Relaxed crystal structures

ScHf2N (C2221), relaxed in r2SCAN:
{"group": "C222_1", "cell": {"a": 5.631, "b": 9.615, "c": 5.192}, "sites": [["Sc", "4a", 0.3493, 0, 0], ["Hf", "8c", 0.8246, 0.1753, -0.0144], ["N", "4b", 0, 0.3288, 0.25]]}

Hf3O (P6322), relaxed in r2SCAN:
{"group": "P6_322", "cell": {"a": 5.571, "c": 5.097}, "sites": [["Hf", "6g", 0.3363, 0, 0], ["O", "2c", "1/3", "2/3", 0.25]]}

Sc2MgN (R-3m), relaxed in r2SCAN:
{"group": "R-3m", "cell": {"a": 3.214, "c": 71.167}, "sites": [["N", "3a", 0, 0, 0], ["Sc", "6c", 0, 0, 0.3509], ["N", "6c", 0, 0, 0.7039], ["Sc", "6c", 0, 0, 0.053], ["Mg", "6c", 0, 0, 0.4254], ["Sc", "6c", 0, 0, 0.1301], ["Mg", "3b", 0, 0, 0.5]]}

ScHf2N (P3m1), relaxed in r2SCAN:
{"group": "P3m1", "cell": {"a": 3.197, "c": 23.063}, "sites": [["Hf", "1a", 0, 0, 0], ["N", "1c", "2/3", "1/3", 0.0557], ["Sc", "1b", "1/3", "2/3", 0.112], ["N", "1a", 0, 0, 0.1697], ["Sc", "1c", "2/3", "1/3", 0.222], ["N", "1b", "1/3", "2/3", 0.2837], ["Sc", "1a", 0, 0, 0.3327], ["Hf", "1b", "1/3", "2/3", 0.4532], ["Hf", "1a", 0, 0, 0.559], ["Hf", "1b", "1/3", "2/3", 0.6705], ["Hf", "1a", 0, 0, 0.7792], ["Hf", "1b", "1/3", "2/3", 0.889]]}

ScTa2N (I4/mmm), relaxed in r2SCAN:
{"group": "I4/mmm", "cell": {"a": 3.271, "c": 33.636}, "sites": [["N", "2a", 0, 0, 0], ["Sc", "2b", 0, 0, 0.5], ["Sc", "4e", 0, 0, 0.064], ["N", "4e", 0, 0, 0.5669], ["Ta", "4e", 0, 0, 0.6284], ["Ta", "4e", 0, 0, 0.1748], ["Ta", "4e", 0, 0, 0.7245]]}

Sc8ON7 (Fm-3m), relaxed in r2SCAN:
{"group": "Fm-3m", "cell": {"a": 8.974}, "sites": [["O", "4a", 0, 0, 0], ["N", "4b", 0.5, 0.5, 0.5], ["N", "24d", 0, 0.25, 0.25], ["Sc", "24e", 0.253, 0, 0], ["Sc", "8c", 0.25, 0.25, 0.25]]}

ScZr2N (R3m), relaxed in r2SCAN:
{"group": "R3m", "cell": {"a": 3.213, "c": 117.189}, "sites": [["Zr", "3a", 0, 0, 0], ["N", "3a", 0, 0, 0.6778], ["Sc", "3a", 0, 0, 0.3557], ["N", "3a", 0, 0, 0.0334], ["Sc", "3a", 0, 0, 0.7109], ["N", "3a", 0, 0, 0.3889], ["Sc", "3a", 0, 0, 0.0661], ["N", "3a", 0, 0, 0.7444], ["Sc", "3a", 0, 0, 0.4213], ["N", "3a", 0, 0, 0.1002], ["Sc", "3a", 0, 0, 0.7764], ["Zr", "3a", 0, 0, 0.1339], ["Zr", "3a", 0, 0, 0.8221], ["Zr", "3a", 0, 0, 0.1776], ["Zr", "3a", 0, 0, 0.8665], ["Zr", "3a", 0, 0, 0.222], ["Zr", "3a", 0, 0, 0.9109], ["Zr", "3a", 0, 0, 0.2664], ["Zr", "3a", 0, 0, 0.9552], ["Zr", "3a", 0, 0, 0.3107]]}

ScHf2N (R3m), relaxed in r2SCAN:
{"group": "R3m", "cell": {"a": 3.191, "c": 161.178}, "sites": [["Hf", "3a", 0, 0, 0], ["N", "3a", 0, 0, 0.3413], ["Sc", "3a", 0, 0, 0.683], ["N", "3a", 0, 0, 0.0242], ["Sc", "3a", 0, 0, 0.3656], ["N", "3a", 0, 0, 0.707], ["Sc", "3a", 0, 0, 0.0483], ["N", "3a", 0, 0, 0.3897], ["Sc", "3a", 0, 0, 0.731], ["N", "3a", 0, 0, 0.0725], ["Sc", "3a", 0, 0, 0.4137], ["N", "3a", 0, 0, 0.7554], ["Sc", "3a", 0, 0, 0.0962], ["N", "3a", 0, 0, 0.4384], ["Sc", "3a", 0, 0, 0.7788], ["Hf", "3a", 0, 0, 0.4628], ["Hf", "3a", 0, 0, 0.8112], ["Hf", "3a", 0, 0, 0.4939], ["Hf", "3a", 0, 0, 0.8428], ["Hf", "3a", 0, 0, 0.5252], ["Hf", "3a", 0, 0, 0.8742], ["Hf", "3a", 0, 0, 0.5566], ["Hf", "3a", 0, 0, 0.9056], ["Hf", "3a", 0, 0, 0.5879], ["Hf", "3a", 0, 0, 0.937], ["Hf", "3a", 0, 0, 0.6193], ["Hf", "3a", 0, 0, 0.9683], ["Hf", "3a", 0, 0, 0.6508]]}

ScHf2N (R-3m), relaxed in r2SCAN:
{"group": "R-3m", "cell": {"a": 3.191, "c": 161.342}, "sites": [["N", "3a", 0, 0, 0], ["Sc", "6c", 0, 0, 0.6747], ["N", "6c", 0, 0, 0.3494], ["Sc", "6c", 0, 0, 0.0241], ["N", "6c", 0, 0, 0.6988], ["Sc", "6c", 0, 0, 0.3733], ["N", "6c", 0, 0, 0.0484], ["Hf", "6c", 0, 0, 0.723], ["Hf", "6c", 0, 0, 0.4055], ["Hf", "6c", 0, 0, 0.7546], ["Hf", "6c", 0, 0, 0.4369], ["Hf", "6c", 0, 0, 0.7859], ["Hf", "6c", 0, 0, 0.4682], ["Hf", "6c", 0, 0, 0.817], ["Sc", "3b", 0, 0, 0.5]]}

ScHf2N (P-3m1), relaxed in r2SCAN:
{"group": "P-3m1", "cell": {"a": 3.195, "c": 46.136}, "sites": [["Hf", "1a", 0, 0, 0], ["N", "2d", "1/3", "2/3", 0.0272], ["Sc", "2d", "1/3", "2/3", 0.9427], ["N", "2c", 0, 0, 0.0844], ["Sc", "2d", "1/3", "2/3", 0.1119], ["N", "2d", "1/3", "2/3", 0.8582], ["Sc", "2c", 0, 0, 0.1667], ["Hf", "2d", "1/3", "2/3", 0.7731], ["Hf", "2c", 0, 0, 0.2798], ["Hf", "2d", "1/3", "2/3", 0.6644], ["Hf", "2c", 0, 0, 0.3898], ["Hf", "2d", "1/3", "2/3", 0.5549], ["Hf", "1b", 0, 0, 0.5]]}
